Relaxed structures: Pbcn W2C(101) on R-3m RbDyO2(0001)

1 cell of W2C(101) on 4 of RbDyO2(0001), with [010] along [1-100]; the film is strained by −1.0% and −1.1% in the plane and +1.0% along its normal. The learned potential PET-MAD placed the film on the substrate, for up to three pairs of terminations. DFT then relaxed up to 6 Å on each side of the interface, with the rest of the substrate held and the rest of the film rigid, and the same atoms of each slab alone.

The interface (14 C, 12 Dy, 24 O, 12 Rb and 28 W atoms), relaxed in r2SCAN+rVV10:
90
Lattice="-5.1997 -3.002 0 3.4664 -6.0041 0 0 0 48" pbc="T T F"
Rb -0.13 -6.082 7.329
Rb -1.863 -3.079 7.329
O 1.664 -7.042 9.164
O -0.069 -4.04 9.164
O -1.693 -6.978 9.275
O -3.426 -3.976 9.275
Dy 1.74 -4.997 10.259
Dy 0.006 -1.995 10.259
Dy -0.016 -8.012 10.406
Dy -1.749 -5.01 10.406
O 0.02 -5.989 11.527
O 3.427 -6.025 11.475
O -1.713 -2.987 11.527
O 1.693 -3.023 11.475
Rb -1.733 -7.005 13.573
Rb -3.466 -4.003 13.573
Rb 0 -4.003 13.573
Rb -1.733 -1.001 13.573
O -1.733 -5.003 15.667
O 1.733 -5.003 15.667
O -3.466 -2.001 15.667
O 0 -2.001 15.667
Dy 0 -6.004 16.811
Dy -1.733 -3.002 16.811
Dy 1.733 -3.002 16.811
Dy 0 0 16.811
O -1.733 -7.005 17.956
O -3.466 -4.003 17.956
O 0 -4.003 17.956
O -1.733 -1.001 17.956
Rb -1.733 -5.003 20.049
Rb 1.733 -5.003 20.049
Rb -3.466 -2.001 20.049
Rb 0 -2.001 20.049
O -0.033 -6.027 22.099
O -1.766 -3.026 22.1
O -3.437 -5.991 22.159
O -5.169 -2.99 22.157
Dy -0.001 -4.004 23.226
Dy -1.73 -1.008 23.222
Dy -1.749 -7.018 23.366
Dy -3.482 -4.017 23.375
O 1.678 -5.041 24.331
O -0.058 -2.038 24.332
O -1.672 -4.976 24.434
O -3.407 -1.97 24.431
Rb 0.118 -5.961 26.299
Rb -1.638 -2.954 26.361
C 0.039 -3.858 29.372
C 0.557 -7.632 29.64
W 2.086 -4.106 29.666
W -0.443 -5.877 29.77
W -1.822 -3.253 30.142
W 0.63 -1.997 30.289
W 1.886 -6.697 31.159
W -0.761 -8.179 31.262
C -3.216 -3.963 31.524
C 2.389 -4.7 31.556
W -2.149 -5.721 31.825
W 0.358 -4.173 31.813
W -2.031 -3.055 33.018
W 0.596 -1.569 32.998
C -1.41 -1.066 33.246
C -0.989 -4.846 33.318
W 0.043 -6.653 33.596
W 2.601 -5.083 33.604
W -2.378 -5.428 34.789
W 0.241 -3.965 34.762
C -1.324 -7.205 35.059
C 0.797 -1.969 35.056
W -3.782 -2.999 35.334
W -1.208 -1.461 35.364
W 2.493 -4.868 36.519
W -0.148 -6.32 36.562
C -2.579 -2.115 36.8
C 0.498 -4.361 36.864
W -1.531 -3.901 37.087
W 1.037 -2.367 37.123
W -3.916 -2.692 38.327
W -1.339 -1.277 38.297
C 2.692 -5.266 38.571
C -2.901 -4.491 38.586
W -1.889 -6.269 38.829
W 0.7 -4.705 38.97
W 0.732 -2.107 39.86
W -1.585 -3.641 39.971
W 0.233 -7.19 40.419
C -0.713 -5.424 40.424
W 3.047 -5.782 40.481
C -1.198 -1.697 40.64

The strained slab of Pbcn W2C(101) alone (14 C and 28 W atoms), relaxed in r2SCAN+rVV10:
42
Lattice="-5.1997 -3.002 0 3.4664 -6.0041 0 0 0 25.6" pbc="T T F"
C 0.051 -3.898 7.13
C 0.557 -7.662 7.407
W 2.093 -4.147 7.411
W -0.441 -5.915 7.498
W -1.814 -3.281 7.876
W 0.637 -2.03 8.033
W 1.886 -6.729 8.911
W -0.758 -8.217 9.005
C 2.392 -4.733 9.303
C -3.205 -3.996 9.26
W 0.356 -4.207 9.542
W -2.141 -5.756 9.562
W 0.605 -1.601 10.738
W -2.027 -3.091 10.759
C -1.403 -1.1 10.991
C -0.984 -4.88 11.058
W 0.046 -6.686 11.341
W 2.603 -5.116 11.347
W -2.372 -5.462 12.531
W 0.246 -3.999 12.504
C -1.319 -7.238 12.802
C 0.803 -2.003 12.799
W -3.777 -3.033 13.076
W -1.203 -1.495 13.107
W -0.142 -6.354 14.304
W 2.498 -4.902 14.262
C -2.573 -2.149 14.542
C 0.503 -4.395 14.607
W -1.526 -3.935 14.829
W 1.042 -2.401 14.866
W -1.334 -1.311 16.04
W -3.911 -2.726 16.069
C 2.697 -5.3 16.314
C -2.896 -4.525 16.328
W -1.884 -6.303 16.571
W 0.705 -4.738 16.712
W 0.737 -2.141 17.602
W -1.58 -3.674 17.713
W 0.238 -7.224 18.161
W 3.053 -5.816 18.223
C -0.708 -5.458 18.166
C -1.193 -1.731 18.382

The interface (14 C, 12 Dy, 24 O, 12 Rb and 28 W atoms), relaxed in r2SCAN+rVV10:
90
Lattice="-5.1997 -3.002 0 3.4664 -6.0041 0 0 0 48" pbc="T T F"
Rb -0.13 -6.082 7.426
Rb -1.863 -3.079 7.426
O 1.664 -7.042 9.261
O -0.069 -4.04 9.261
O -1.693 -6.978 9.372
O -3.426 -3.976 9.372
Dy 1.74 -4.997 10.356
Dy 0.006 -1.995 10.356
Dy -0.016 -8.012 10.503
Dy -1.749 -5.01 10.503
O 0.02 -5.989 11.624
O 3.427 -6.025 11.572
O -1.713 -2.987 11.624
O 1.693 -3.023 11.572
Rb -1.733 -7.005 13.671
Rb -3.466 -4.003 13.671
Rb 0 -4.003 13.671
Rb -1.733 -1.001 13.671
O -1.733 -5.003 15.764
O 1.733 -5.003 15.764
O -3.466 -2.001 15.764
O 0 -2.001 15.764
Dy 0 -6.004 16.908
Dy -1.733 -3.002 16.908
Dy 1.733 -3.002 16.908
Dy 0 0 16.908
O -1.733 -7.005 18.053
O -3.466 -4.003 18.053
O 0 -4.003 18.053
O -1.733 -1.001 18.053
Rb -1.733 -5.003 20.146
Rb 1.733 -5.003 20.146
Rb -3.466 -2.001 20.146
Rb 0 -2.001 20.146
O -1.71 -8.986 22.238
O -3.439 -5.995 22.241
O -0.032 -6.021 22.186
O -1.765 -3.022 22.185
Dy 1.731 -6.999 23.306
Dy 0.001 -4.007 23.318
Dy -1.756 -7.016 23.451
Dy -3.483 -4.013 23.455
O 1.676 -5.041 24.432
O -0.056 -2.03 24.401
O -1.681 -4.968 24.506
O -3.413 -1.973 24.502
Rb -0.008 -6.015 26.427
Rb -1.594 -2.87 26.371
C -2.183 -5.973 28.766
W 2.56 -4.929 29.034
C 0.008 -0.731 28.97
W 1.075 -2.438 29.404
W -1.575 -4.173 29.538
W -3.794 -2.906 30.454
W -1.289 -1.378 30.512
C 0.18 -6.935 30.678
C -0.227 -3.174 30.784
W -1.8 -6.445 30.951
W 0.804 -4.988 30.982
W -1.605 -3.764 32.231
W 0.955 -2.275 32.24
C 1.997 -4.071 32.474
C -3.632 -3.288 32.495
W 0.372 -7.312 32.836
W 2.988 -5.872 32.769
W -1.954 -6.186 33.954
W 0.621 -4.628 33.999
C 1.66 -6.418 34.279
C -1.418 -4.185 34.275
W -3.424 -3.677 34.583
W -0.798 -2.213 34.553
W 0.285 -7.087 35.738
W 2.839 -5.538 35.778
C -1.724 -6.56 36.019
C 0.409 -1.334 36.032
W 1.441 -3.129 36.328
W -1.182 -4.578 36.363
W -3.524 -3.485 37.498
W -0.906 -1.914 37.56
C 0.529 -7.484 37.798
C 0.068 -3.747 37.846
W -1.498 -6.994 38.082
W 1.182 -5.484 38.126
W -1.44 -4.415 39.201
W 1.378 -2.795 39.173
C 2.256 -4.605 39.741
W -0.213 -0.435 39.692
C -3.364 -3.854 39.791
W -2.756 -1.899 39.781
W -1.395 -6.635 40.597

The strained slab of Pbcn W2C(101) alone (14 C and 28 W atoms), relaxed in r2SCAN+rVV10:
42
Lattice="-5.1997 -3.002 0 3.4664 -6.0041 0 0 0 25.6" pbc="T T F"
C -2.193 -5.989 6.877
W 2.557 -4.947 7.144
C 0.015 -0.742 7.097
W 1.069 -2.453 7.511
W -1.556 -4.194 7.603
W -3.788 -2.924 8.559
W -1.289 -1.396 8.615
C 0.181 -6.954 8.784
C -0.23 -3.194 8.881
W -1.8 -6.46 9.047
W 0.798 -5.007 9.087
W -1.599 -3.786 10.329
W 0.959 -2.295 10.339
C 1.998 -4.092 10.576
C -3.627 -3.309 10.598
W 0.374 -7.331 10.939
W 2.994 -5.89 10.875
W -1.95 -6.207 12.056
W 0.624 -4.648 12.1
C 1.663 -6.438 12.379
C -1.415 -4.204 12.376
W -3.42 -3.697 12.684
W -0.795 -2.233 12.654
W 0.289 -7.106 13.839
W 2.843 -5.558 13.879
C -1.721 -6.58 14.12
C 0.412 -1.354 14.133
W 1.444 -3.149 14.428
W -1.178 -4.598 14.463
W -3.521 -3.505 15.598
W -0.902 -1.934 15.661
C 0.532 -7.503 15.899
C 0.072 -3.767 15.947
W -1.494 -7.014 16.183
W 1.186 -5.504 16.227
W -1.436 -4.435 17.302
W 1.382 -2.815 17.273
C 2.259 -4.625 17.842
W -0.209 -0.455 17.793
C -3.36 -3.874 17.892
W -2.753 -1.919 17.882
W -1.392 -6.654 18.698

The interface (14 C, 12 Dy, 24 O, 12 Rb and 28 W atoms), relaxed in r2SCAN+rVV10:
90
Lattice="-5.1997 -3.002 0 3.4664 -6.0041 0 0 0 48" pbc="T T F"
Rb -0.13 -6.082 7.407
Rb -1.863 -3.079 7.407
O 1.664 -7.042 9.243
O -0.069 -4.04 9.243
O -1.693 -6.978 9.353
O -3.426 -3.976 9.353
Dy 1.74 -4.997 10.337
Dy 0.006 -1.995 10.337
Dy -0.016 -8.012 10.485
Dy -1.749 -5.01 10.485
O 0.02 -5.989 11.605
O 3.427 -6.025 11.553
O -1.713 -2.987 11.605
O 1.693 -3.023 11.553
Rb -1.733 -7.005 13.652
Rb -3.466 -4.003 13.652
Rb 0 -4.003 13.652
Rb -1.733 -1.001 13.652
O -1.733 -5.003 15.745
O 1.733 -5.003 15.745
O -3.466 -2.001 15.745
O 0 -2.001 15.745
Dy 0 -6.004 16.89
Dy -1.733 -3.002 16.89
Dy 1.733 -3.002 16.89
Dy 0 0 16.89
O -1.733 -7.005 18.034
O -3.466 -4.003 18.034
O 0 -4.003 18.034
O -1.733 -1.001 18.034
Rb -1.733 -5.003 20.128
Rb 1.733 -5.003 20.128
Rb -3.466 -2.001 20.128
Rb 0 -2.001 20.128
O -3.411 -5.989 22.238
O -0.004 -6.026 22.18
O -5.145 -2.989 22.238
O -1.742 -3.022 22.181
Dy 0.027 -4 23.299
Dy -1.7 -1.007 23.299
Dy -1.719 -7.012 23.446
Dy -3.455 -4.017 23.457
O 1.716 -5.035 24.409
O -0.028 -2.033 24.411
O -1.64 -4.972 24.505
O -3.381 -1.974 24.525
Rb 0.181 -5.95 26.356
Rb -1.573 -2.973 26.43
W -1.841 -8.312 28.762
C 1.24 -2.396 29.452
C 1.738 -6.209 29.578
W -1.976 -5.899 29.621
W 0.672 -4.382 29.756
W -3.473 -3.499 30.234
W -0.64 -1.899 30.235
W 0.393 -6.691 31.205
W 2.969 -5.264 31.293
C -1.665 -6.261 31.603
C -2.125 -2.534 31.564
W -1.009 -4.296 31.846
W 1.513 -2.731 31.906
W -3.463 -3.165 33.035
W -0.911 -1.641 33.059
C 3.199 -5.668 33.373
C 0.135 -3.429 33.351
W 1.149 -5.242 33.638
W -1.444 -6.672 33.655
W -1.251 -4.015 34.846
W 1.367 -2.552 34.819
C -0.198 -5.791 35.117
C -3.276 -3.557 35.114
W -2.656 -1.586 35.392
W -0.082 -0.047 35.422
W -1.589 -6.469 36.559
W 0.974 -4.918 36.614
C 2.012 -6.699 36.9
C 1.62 -2.948 36.896
W -0.404 -2.468 37.128
W -3.013 -3.954 37.176
W 0.63 -7.261 38.427
W 3.26 -5.783 38.411
C -1.782 -3.076 38.617
C -1.372 -6.83 38.75
W -0.748 -4.885 38.818
W 1.84 -3.285 38.956
W -3.373 -3.718 39.873
W -0.502 -2.336 40.027
W 1.525 -5.783 40.379
C 0.405 -4.091 40.436
C -0.024 -0.363 40.591

The strained slab of Pbcn W2C(101) alone (14 C and 28 W atoms), relaxed in r2SCAN+rVV10:
42
Lattice="-5.1997 -3.002 0 3.4664 -6.0041 0 0 0 25.6" pbc="T T F"
W -1.753 -8.328 6.888
C 1.313 -2.433 7.569
C 1.817 -6.227 7.691
W -1.892 -5.905 7.72
W 0.722 -4.421 7.843
W -0.569 -1.918 8.337
W -3.401 -3.533 8.357
W 0.461 -6.714 9.305
W 3.034 -5.279 9.392
C -1.597 -6.279 9.704
C -2.053 -2.553 9.669
W -0.936 -4.318 9.946
W 1.578 -2.759 10.005
W -3.394 -3.179 11.137
W -0.841 -1.658 11.16
C 3.267 -5.687 11.477
C 0.202 -3.448 11.456
W 1.218 -5.261 11.741
W -1.379 -6.689 11.758
W -1.183 -4.033 12.949
W 1.435 -2.57 12.922
C -0.13 -5.809 13.22
C -3.208 -3.575 13.217
W -2.588 -1.604 13.494
W -0.014 -0.066 13.525
W -1.521 -6.487 14.661
W 1.042 -4.936 14.716
C 2.08 -6.717 15.003
C 1.688 -2.966 14.998
W -0.336 -2.486 15.231
W -2.945 -3.972 15.278
W 0.698 -7.279 16.53
W 3.328 -5.801 16.514
C -1.714 -3.094 16.72
C -1.304 -6.848 16.853
W -0.68 -4.903 16.921
W 1.908 -3.303 17.058
W -3.305 -3.736 17.976
W -0.434 -2.354 18.13
W 1.593 -5.801 18.482
C 0.473 -4.11 18.539
C 0.044 -0.381 18.693
